Relaxed structures: P43212 SiO2(001) on P-1 HfZrO4(001) [baddeleyite (001)]

1 cell of SiO2(001) on 2 of HfZrO4(001), with [010] along [1-10]; the film is strained by −2.3% and −3.7% in the plane and +3.5% along its normal. The learned potential PET-MAD placed the film on the substrate, for up to three pairs of terminations. DFT then relaxed up to 6 Å on each side of the interface, with the rest of the substrate held and the rest of the film rigid, and the same atoms of each slab alone.

The interface (16 Hf, 118 O, 27 Si and 16 Zr atoms), relaxed in r2SCAN+rVV10:
177
Lattice="-5.1058 5.1936 0 -5.1307 -5.1936 0 0 0 53.76" pbc="T T F"
O -7.438 -1.474 6.616
O -2.32 -1.474 6.616
O -5.143 -4.119 6.958
O -5.13 1.075 6.958
Zr -8.68 -0.184 7.512
Zr -3.561 -0.184 7.512
Hf -6.309 -2.714 7.793
Hf -6.297 2.479 7.793
O -4.774 -1.516 8.274
O -4.761 3.677 8.274
O -7.875 1.356 8.681
O -2.757 1.356 8.681
O -7.499 -1.195 9.186
O -2.381 -1.195 9.186
O -5.559 -3.468 9.722
O -5.547 1.725 9.722
Hf -3.865 -2.338 10.097
Hf -3.852 2.856 10.097
Zr -6.73 0.26 10.479
Zr -1.612 0.26 10.479
O -5.064 -0.885 10.842
O -5.051 4.308 10.842
O -8.319 1.36 11.438
O -3.2 1.36 11.438
O -7.856 -1.332 11.748
O -2.737 -1.332 11.748
O -6.02 0.894 12.434
O -0.902 0.894 12.434
Zr -9.411 -0.194 12.709
Zr -4.292 -0.194 12.709
Hf -7.201 -2.783 13.137
Hf -7.189 2.41 13.137
O -5.474 -1.713 13.414
O -5.461 3.48 13.414
O -8.753 1.296 14.118
O -3.635 1.296 14.118
O -8.27 -1.251 14.333
O -3.152 -1.251 14.333
O -6.444 -3.435 15.037
O -6.431 1.758 15.037
Hf -4.716 -2.366 15.314
Hf -4.704 2.828 15.314
Zr -7.612 0.239 15.742
Zr -2.494 0.239 15.742
O -5.885 -0.85 16.017
O -5.872 4.344 16.017
O -4.086 -3.826 16.73
O -4.074 1.368 16.73
O -8.694 -1.334 16.945
O -3.575 -1.334 16.945
O -6.883 0.883 17.658
O -1.764 0.883 17.658
Zr -5.155 -0.206 17.933
Zr -5.142 4.988 17.933
Hf -2.945 -2.794 18.361
Hf -2.933 2.399 18.361
O -6.336 -1.725 18.638
O -6.324 3.469 18.638
O -4.51 -3.909 19.341
O -4.497 1.284 19.341
O -4.014 -1.262 19.557
O -4.002 3.932 19.557
O -7.294 1.747 20.261
O -2.175 1.747 20.261
Hf -5.579 -2.377 20.538
Hf -5.566 2.817 20.538
Zr -8.475 0.228 20.966
Zr -3.357 0.228 20.966
O -6.747 -0.861 21.241
O -1.629 -0.861 21.241
O -4.943 -3.845 21.939
O -4.94 1.343 21.948
O -4.431 -1.351 22.172
O -4.435 3.842 22.186
O -7.782 0.782 22.935
O -2.671 0.784 22.938
Zr -6.009 -0.22 23.167
Zr -0.917 -0.24 23.196
Hf -3.793 -2.817 23.543
Hf -3.814 2.37 23.563
O -7.12 -1.856 23.703
O -1.954 -1.913 23.742
O -5.291 -3.964 24.524
O -5.33 1.235 24.571
O -4.791 -1.289 24.817
O -4.786 3.867 24.859
O -8.155 1.832 25.531
O -3.046 1.839 25.505
Hf -6.462 -2.383 25.641
Hf -6.456 2.808 25.756
O -2.134 -0.596 26.041
Zr -9.088 0.133 26.084
Zr -3.987 0.15 26.129
O -7.292 -0.697 26.24
O -5.588 -3.384 27.137
O -5.259 1.651 27.192
O -4.181 -0.786 27.921
O -9.551 -0.225 27.994
O -7.196 2.795 28.116
Si -5.225 -4.11 28.536
Si -5.963 1.833 28.642
Si -3.433 -1.799 28.901
O -6.568 0.517 29.337
O -4.295 -3.082 29.368
O -1.367 0.739 29.434
O -5.087 2.617 29.729
O -2.927 -1.141 30.286
O -8.074 -1.288 30.384
Si -7.075 -0.088 30.744
Si -2.177 0.216 30.716
Si -3.95 2.755 30.862
O -3.23 1.349 31.116
O -5.836 -0.674 31.573
O -7.76 1.04 31.668
O -1.246 -0.103 31.989
O -4.598 3.159 32.27
O -4.277 -2.38 32.557
Si -5.313 -1.246 32.974
Si -8.116 1.937 32.956
Si -5.809 3.935 32.98
O -6.926 2.892 33.452
O -4.673 -0.037 33.813
O -6.444 -1.92 33.892
O -8.454 1.069 34.25
O -5.274 4.575 34.33
O -3.004 1.619 34.74
Si -7.273 -2.317 35.203
Si -9.212 0.015 35.188
Si -4.098 0.551 35.182
O -8.191 -1.104 35.674
O -5.269 1.23 36.038
O -3.41 -0.572 36.094
O -4.65 -4.539 36.544
O -6.417 -2.661 36.511
O -6.906 2.907 36.986
Si -5.318 -3.384 37.424
Si -3.042 -1.388 37.422
Si -5.84 1.806 37.415
O -4.256 -2.3 37.904
O -6.489 0.615 38.266
O -4.728 2.511 38.328
O -2.719 -0.484 38.703
O -5.896 -3.993 38.782
O -8.175 -1.028 39.187
Si -7.077 0.035 39.633
Si -1.963 0.573 39.639
Si -3.906 2.905 39.644
O -2.985 1.696 40.117
O -5.915 -0.648 40.496
O -7.764 1.165 40.539
O -4.769 3.245 40.95
O -1.421 -0.061 40.999
O -4.279 -2.332 41.434
Si -5.414 -1.283 41.884
Si -8.109 1.974 41.855
Si -5.854 3.992 41.88
O -6.931 2.921 42.38
O -6.599 -2.057 42.685
O -4.764 -0.12 42.809
O -8.223 0.843 42.991
O -5.33 4.713 43.215
O -2.809 1.239 43.948
Si -9.142 -0.001 44.003
Si -7.306 -2.459 44.095
Si -4.059 0.245 44.216
O -8.402 -1.342 44.487
O -3.702 -1.315 44.84
O -5.133 1.048 45.107
O -4.325 -4.137 45.191
O -6.187 -2.341 45.264
Si -4.678 -2.631 45.628
O -6.557 2.924 46.149
Si -6.206 1.354 46.256
Si -2.724 -1.263 46.458
O -2.526 0.215 46.741
O -3.96 -2.239 47.012
O -6.819 0.302 47.143

The strained slab of P43212 SiO2(001) alone (54 O and 27 Si atoms), relaxed in r2SCAN+rVV10:
81
Lattice="-5.1058 5.1936 0 -5.1307 -5.1936 0 0 0 33.6" pbc="T T F"
O -2.205 -1.998 7.726
O -4.63 -4.65 8.36
Si -6.412 2.371 8.839
O -4.657 -1.91 8.862
Si -3.13 -1.376 8.953
O -6.509 0.777 8.982
O -4.884 2.794 8.955
Si -5.168 -3.425 9.066
O -3.062 0.166 9.362
O -7.941 -1.206 9.768
O -2.212 -2.159 10.074
O -6.307 -3.421 10.171
Si -7.025 -0.02 10.293
Si -4.107 3.233 10.297
Si -2.465 0.925 10.687
O -5.79 -0.598 11.134
O -3.621 1.935 11.139
O -7.877 0.88 11.317
O -5.004 4.05 11.342
O -2.041 0.076 11.977
O -4.279 -2.368 12.072
Si -5.318 -1.236 12.524
Si -8.122 1.934 12.504
Si -6.081 4.182 12.538
O -6.933 2.895 12.999
O -6.452 -1.917 13.44
O -4.681 -0.034 13.36
O -8.462 1.072 13.797
O -5.282 4.578 13.877
O -3.011 1.622 14.287
Si -9.22 0.018 14.735
Si -4.106 0.554 14.729
Si -7.28 -2.314 14.75
O -8.198 -1.101 15.221
O -3.417 -0.569 15.641
O -5.276 1.233 15.585
O -4.657 -4.537 16.092
O -6.424 -2.658 16.059
O -6.914 2.91 16.533
Si -5.325 -3.381 16.972
Si -3.05 -1.385 16.969
Si -5.848 1.809 16.962
O -4.264 -2.297 17.451
O -6.496 0.618 17.813
O -4.736 2.514 17.875
O -5.904 -3.99 18.329
O -2.726 -0.481 18.251
O -8.182 -1.025 18.734
Si -7.085 0.038 19.18
Si -1.97 0.576 19.186
Si -3.913 2.908 19.191
O -2.993 1.698 19.664
O -5.923 -0.645 20.043
O -7.771 1.168 20.086
O -1.428 -0.058 20.546
O -4.777 3.248 20.497
O -4.287 -2.329 20.981
Si -5.422 -1.28 21.431
Si -8.117 1.977 21.402
Si -5.862 3.995 21.427
O -6.938 2.924 21.927
O -6.606 -2.054 22.232
O -4.771 -0.117 22.356
O -8.231 0.846 22.538
O -5.337 4.716 22.763
Si -9.15 0.002 23.55
O -2.816 1.242 23.495
Si -7.313 -2.456 23.642
Si -4.067 0.248 23.764
O -8.409 -1.339 24.034
O -3.71 -1.312 24.387
O -4.332 -4.134 24.739
O -5.141 1.051 24.654
O -6.194 -2.337 24.811
Si -4.686 -2.628 25.175
O -6.565 2.927 25.697
Si -6.213 1.357 25.803
Si -2.731 -1.26 26.005
O -2.534 0.218 26.288
O -3.968 -2.236 26.559
O -6.827 0.305 26.69

The interface (16 Hf, 118 O, 27 Si and 16 Zr atoms), relaxed in r2SCAN+rVV10:
177
Lattice="-5.1058 5.1936 0 -5.1307 -5.1936 0 0 0 53.76" pbc="T T F"
O -7.01 -1.061 6.574
O -1.892 -1.061 6.574
O -4.662 -3.581 6.894
O -4.649 1.612 6.894
Hf -3.125 -2.327 7.497
Hf -3.113 2.866 7.497
Zr -5.858 0.219 7.702
Zr -0.74 0.219 7.702
O -4.362 -1.016 8.238
O -4.349 4.178 8.238
O -7.433 1.336 8.634
O -2.315 1.336 8.634
O -7.093 -1.351 9.156
O -1.974 -1.351 9.156
O -5.138 -4.221 9.673
O -5.126 0.973 9.673
Zr -8.574 -0.189 10.067
Zr -3.456 -0.189 10.067
Hf -6.318 -2.779 10.45
Hf -6.305 2.415 10.45
O -4.654 -1.647 10.814
O -4.642 3.546 10.814
O -7.881 1.329 11.4
O -2.763 1.329 11.4
O -7.433 -1.22 11.717
O -2.314 -1.22 11.717
O -5.581 -3.424 12.388
O -5.569 1.769 12.388
Hf -3.854 -2.354 12.665
Hf -3.841 2.839 12.665
Zr -6.75 0.25 13.093
Zr -1.632 0.25 13.093
O -5.022 -0.838 13.368
O -5.01 4.355 13.368
O -8.329 1.379 14.08
O -3.211 1.379 14.08
O -7.831 -1.323 14.296
O -2.713 -1.323 14.296
O -6.02 0.894 15.009
O -0.902 0.894 15.009
Zr -9.411 -0.194 15.284
Zr -4.292 -0.194 15.284
Hf -7.201 -2.783 15.712
Hf -7.189 2.41 15.712
O -5.474 -1.713 15.989
O -5.461 3.48 15.989
O -8.753 1.296 16.692
O -3.635 1.296 16.692
O -8.27 -1.251 16.908
O -3.152 -1.251 16.908
O -6.444 -3.435 17.612
O -6.431 1.758 17.612
Hf -4.716 -2.366 17.889
Hf -4.704 2.828 17.889
Zr -7.612 0.239 18.317
Zr -2.494 0.239 18.317
O -5.885 -0.85 18.592
O -5.872 4.344 18.592
O -4.086 -3.826 19.304
O -4.074 1.368 19.304
O -8.694 -1.334 19.52
O -3.575 -1.334 19.52
O -6.883 0.883 20.233
O -1.764 0.883 20.233
Zr -5.155 -0.206 20.508
Zr -5.142 4.988 20.508
Hf -2.945 -2.794 20.936
Hf -2.933 2.399 20.936
O -6.336 -1.725 21.213
O -6.324 3.469 21.213
O -4.506 -3.882 21.918
O -4.469 1.297 21.928
O -3.98 3.957 22.049
O -3.987 -1.241 22.081
O -7.389 1.944 22.985
O -2.256 1.969 22.987
Hf -5.576 -2.328 23.155
Hf -5.573 2.862 23.173
Zr -8.425 0.185 23.407
Zr -3.189 0.181 23.438
O -6.509 -0.521 23.491
O -1.274 -0.483 23.486
O -4.763 -3.827 24.569
O -4.247 -1.302 24.622
O -4.688 1.371 24.559
O -4.162 3.853 24.58
O -6.569 3.096 25.389
Zr -5.884 -0.113 25.527
O -2.493 0.577 25.509
O -6.606 -2.018 25.603
O -7.736 0.59 25.61
Hf -3.268 -2.709 25.741
Zr -0.625 -0.229 25.69
Hf -3.25 2.438 25.806
O -4.518 3.602 27.091
O -5.101 -0.058 27.372
O -5.694 -4.359 27.463
O -3.448 -2.117 27.58
O -2.741 2.243 27.989
Si -4.491 -1.171 28.373
Si -3.879 3.338 28.541
Si -6.396 -3.489 28.594
O -5.64 -2.13 28.998
O -8.385 -0.566 29.255
O -3.772 -0.457 29.613
O -4.775 2.573 29.601
O -1.597 0.924 29.972
O -6.774 1.144 30.212
Si -2.556 -0.209 30.616
Si -7.851 0.053 30.649
Si -5.891 2.369 30.731
O -1.684 -1.52 30.913
O -9.026 0.739 31.503
O -7.177 -1.064 31.576
O -3.198 0.235 32.017
O -5.177 2.029 32.13
O -5.523 -2.75 32.472
Si -4.475 -3.873 32.896
Si -6.785 -1.875 32.902
Si -3.947 1.335 32.913
O -2.861 2.397 33.385
O -5.138 -5.061 33.745
O -3.367 -3.178 33.825
O -6.463 -0.973 34.182
O -4.512 0.714 34.262
O -1.677 -1.524 34.672
Si -0.582 -0.456 35.115
Si -5.705 0.081 35.12
Si -7.644 2.412 35.135
O -6.726 1.2 35.606
O -1.271 0.668 36.026
O -4.518 4.059 35.971
O -3.395 -2.437 36.444
O -5.162 -0.558 36.477
O -2.88 2.382 36.918
Si -3.946 3.483 37.347
Si -4.494 -1.714 37.357
Si -1.639 1.484 37.355
O -5.555 -2.798 37.836
O -8.428 -0.52 38.198
O -5.058 2.779 38.261
O -1.962 0.579 38.636
O -3.915 -1.105 38.715
O -6.743 1.123 39.119
Si -2.718 -0.478 39.572
Si -7.84 0.06 39.566
Si -5.881 2.384 39.576
O -1.696 -1.6 40.049
O -9.002 0.743 40.428
O -7.153 -1.069 40.471
O -3.26 0.156 40.931
O -5.017 2.045 40.882
O -5.532 -2.766 41.367
Si -4.305 -3.713 41.809
Si -6.829 -1.906 41.774
Si -3.95 1.276 41.817
O -2.868 2.338 42.323
O -3.092 -2.855 42.479
O -4.83 -4.798 42.872
O -6.76 -0.763 42.901
O -4.491 0.523 43.144
O -1.585 -1.091 43.806
Si -5.858 0.105 43.882
Si -7.5 2.707 43.911
Si -0.505 0.035 44.219
O -6.542 1.467 44.347
O -6.251 -3.769 44.825
O -3.489 -2.388 45.066
O -5.65 -1.005 45.105
O -4.514 4.585 45.23
Si -6.334 -2.482 45.79
Si -4.132 -1.346 46.148
O -7.831 -2.14 46.198
Si -4.266 3.394 46.286
O -3.423 -0.062 46.543
O -5.193 -2.379 46.935
O -5.329 2.811 47.186

The strained slab of P43212 SiO2(001) alone (54 O and 27 Si atoms), relaxed in r2SCAN+rVV10:
81
Lattice="-5.1058 5.1936 0 -5.1307 -5.1936 0 0 0 33.6" pbc="T T F"
O -3.237 2.78 7.09
O -5.219 4.939 7.342
O -3.081 -2.883 7.476
Si -4.34 3.806 7.836
O -5.717 -2.019 7.852
Si -4.12 -1.886 7.929
Si -7.218 -2.414 8.222
O -3.807 -0.499 8.682
O -7.935 -0.896 8.808
O -4.848 2.823 9.05
O -2.116 1.515 9.234
Si -2.753 0.101 9.771
O -6.867 1.443 9.8
Si -7.689 0.124 10.096
O -1.714 -1.062 10.218
Si -5.981 2.741 10.167
O -9.045 0.579 10.835
O -6.884 -0.891 11.024
O -3.614 0.434 11.099
O -5.288 2.416 11.619
O -5.514 -2.821 11.762
Si -4.447 -3.92 12.204
Si -6.735 -1.908 12.246
Si -4.096 1.485 12.222
O -2.853 2.39 12.701
O -5.131 -5.068 13.062
O -3.359 -3.185 13.141
O -6.455 -0.98 13.499
O -4.505 0.707 13.579
O -1.669 -1.531 13.989
Si -0.575 -0.463 14.431
Si -5.697 0.074 14.437
Si -7.637 2.405 14.452
O -6.719 1.193 14.923
O -1.263 0.661 15.343
O -4.51 4.052 15.287
O -3.387 -2.444 15.761
O -5.154 -0.565 15.794
O -2.873 2.375 16.235
Si -4.486 -1.721 16.674
Si -1.631 1.477 16.671
Si -3.939 3.476 16.664
O -5.548 -2.805 17.153
O -8.421 -0.527 17.515
O -5.051 2.771 17.577
O -3.908 -1.112 18.031
O -1.955 0.572 17.953
O -6.735 1.116 18.436
Si -2.711 -0.485 18.888
Si -7.832 0.053 18.882
Si -5.873 2.376 18.893
O -1.688 -1.607 19.366
O -8.995 0.736 19.745
O -7.146 -1.076 19.788
O -3.253 0.149 20.248
O -5.01 2.037 20.199
O -5.525 -2.773 20.683
Si -4.297 -3.72 21.125
Si -6.821 -1.913 21.091
Si -3.942 1.269 21.134
O -2.861 2.331 21.64
O -3.084 -2.862 21.796
O -4.823 -4.805 22.189
O -6.753 -0.77 22.218
O -4.483 0.516 22.461
O -1.577 -1.098 23.122
Si -5.851 0.098 23.199
Si -7.493 2.7 23.228
Si -0.497 0.028 23.536
O -6.535 1.46 23.663
O -6.244 -3.776 24.142
O -3.482 -2.395 24.383
O -5.643 -1.012 24.422
O -4.506 4.577 24.546
Si -6.326 -2.49 25.107
O -7.823 -2.147 25.515
Si -4.125 -1.353 25.465
Si -4.259 3.386 25.603
O -3.415 -0.069 25.86
O -5.186 -2.386 26.251
O -5.321 2.804 26.503

The interface (16 Hf, 118 O, 27 Si and 16 Zr atoms), relaxed in r2SCAN+rVV10:
177
Lattice="-5.1058 5.1936 0 -5.1307 -5.1936 0 0 0 53.76" pbc="T T F"
O -7.438 -1.474 6.651
O -2.32 -1.474 6.651
O -5.143 -4.119 6.994
O -5.13 1.075 6.994
Zr -8.68 -0.184 7.548
Zr -3.561 -0.184 7.548
Hf -6.309 -2.714 7.829
Hf -6.297 2.479 7.829
O -4.774 -1.516 8.31
O -4.761 3.677 8.31
O -7.875 1.356 8.717
O -2.757 1.356 8.717
O -7.499 -1.195 9.222
O -2.381 -1.195 9.222
O -5.559 -3.468 9.758
O -5.547 1.725 9.758
Hf -3.865 -2.338 10.133
Hf -3.852 2.856 10.133
Zr -6.73 0.26 10.514
Zr -1.612 0.26 10.514
O -5.064 -0.885 10.878
O -5.051 4.308 10.878
O -8.319 1.36 11.474
O -3.2 1.36 11.474
O -7.856 -1.332 11.784
O -2.737 -1.332 11.784
O -6.02 0.894 12.469
O -0.902 0.894 12.469
Zr -9.411 -0.194 12.745
Zr -4.292 -0.194 12.745
Hf -7.201 -2.783 13.173
Hf -7.189 2.41 13.173
O -5.474 -1.713 13.45
O -5.461 3.48 13.45
O -8.753 1.296 14.153
O -3.635 1.296 14.153
O -8.27 -1.251 14.369
O -3.152 -1.251 14.369
O -6.444 -3.435 15.073
O -6.431 1.758 15.073
Hf -4.716 -2.366 15.35
Hf -4.704 2.828 15.35
Zr -7.612 0.239 15.778
Zr -2.494 0.239 15.778
O -5.885 -0.85 16.053
O -5.872 4.344 16.053
O -4.086 -3.826 16.765
O -4.074 1.368 16.765
O -8.694 -1.334 16.981
O -3.575 -1.334 16.981
O -6.883 0.883 17.693
O -1.764 0.883 17.693
Zr -5.155 -0.206 17.969
Zr -5.142 4.988 17.969
Hf -2.945 -2.794 18.396
Hf -2.933 2.399 18.396
O -6.336 -1.725 18.674
O -6.324 3.469 18.674
O -4.51 -3.909 19.377
O -4.497 1.284 19.377
O -4.014 -1.262 19.593
O -4.002 3.932 19.593
O -7.294 1.747 20.297
O -2.175 1.747 20.297
Hf -5.579 -2.377 20.574
Hf -5.566 2.817 20.574
Zr -8.475 0.228 21.002
Zr -3.357 0.228 21.002
O -6.747 -0.861 21.277
O -1.629 -0.861 21.277
O -4.937 -3.83 21.995
O -4.915 1.35 21.979
O -4.446 -1.336 22.234
O -4.41 3.848 22.2
O -7.726 0.925 22.926
O -2.558 0.925 22.852
Zr -6.011 -0.202 23.198
Zr -0.88 -0.214 23.18
Hf -3.72 2.363 23.637
Hf -3.833 -2.777 23.657
O -7.198 -1.66 23.988
O -2.172 -1.602 23.978
O -5.345 1.299 24.533
O -5.378 -3.916 24.614
O -4.824 3.9 24.764
O -4.861 -1.261 24.926
O -2.95 1.61 25.491
O -8.13 1.712 25.559
Hf -6.365 2.692 25.695
Hf -6.455 -2.353 25.885
Zr -9.385 0.181 26.169
Zr -4.374 0.327 26.427
O -7.916 -1.098 26.657
O -0.968 -0.928 26.998
O -5.59 1.623 27.125
O -5.365 -3.54 27.294
O -5.757 -1.008 27.41
O -3.095 0.181 27.918
O -8.559 0.48 28.242
Si -7.164 -0.615 28.287
Si -1.791 -0.603 28.393
Si -4.807 -3.962 28.799
O -7.724 -1.935 29.062
O -2.262 -1.902 29.222
O -0.774 0.201 29.354
O -6.411 0.192 29.523
O -4.535 -2.903 29.938
O -4.522 1.921 30.071
Si -3.34 -1.933 30.442
Si -5.231 0.559 30.538
Si -3.274 2.846 30.459
O -4.038 -0.525 30.733
O -8.973 -1.119 31.337
O -2.156 2.121 31.349
O -2.615 -2.495 31.75
O -5.876 0.789 32.006
O -5.57 -4.691 32.288
Si -6.634 -3.583 32.712
Si -9.415 -0.383 32.698
Si -7.092 1.565 32.72
O -8.222 0.546 33.192
O -5.968 -2.383 33.552
O -2.609 0.927 33.632
O -4.619 3.916 33.989
O -6.57 2.229 34.069
O -4.3 -0.727 34.479
Si -5.394 -1.795 34.922
Si -3.438 0.531 34.943
Si -5.377 2.862 34.928
O -4.356 1.743 35.414
O -4.705 -2.918 35.834
O -6.564 -1.116 35.778
O -2.582 0.186 36.251
O -5.92 3.501 36.284
O -8.202 0.561 36.725
Si -4.338 -3.735 37.162
Si -7.136 -0.54 37.155
Si -1.482 -0.537 37.164
O -5.552 -4.646 37.644
O -7.784 -1.731 38.005
O -6.024 0.164 38.068
O -4.014 -2.83 38.443
O -2.061 -1.146 38.522
O -4.339 1.819 38.926
Si -3.258 -1.773 39.379
Si -5.201 0.559 39.384
Si -3.242 2.883 39.373
O -4.281 -0.651 39.856
O -7.211 -2.994 40.236
O -9.059 -1.181 40.279
O -2.716 -2.407 40.739
O -6.065 0.898 40.69
O -5.575 -4.678 41.174
Si -9.384 -0.344 41.581
Si -1.671 1.462 41.616
Si -7.132 1.667 41.625
O -8.214 0.604 42.131
O -2.885 0.605 42.287
O -6.277 -2.646 42.68
O -4.322 3.706 42.708
O -6.591 2.42 42.952
O -4.391 -1.159 43.613
Si -3.582 0.235 43.719
Si -5.224 2.838 43.69
Si -5.471 -2.286 44.027
O -4.54 1.476 44.154
O -4.856 -3.675 44.633
O -2.487 0.137 44.873
O -5.432 3.947 44.913
O -6.568 -1.642 45.037
Si -9.879 0.232 45.597
Si -1.844 -0.905 45.955
O -8.382 -0.11 46.006
Si -6.816 -0.451 46.094
O -2.553 -2.189 46.35
O -0.783 0.128 46.742
O -5.753 0.132 46.994
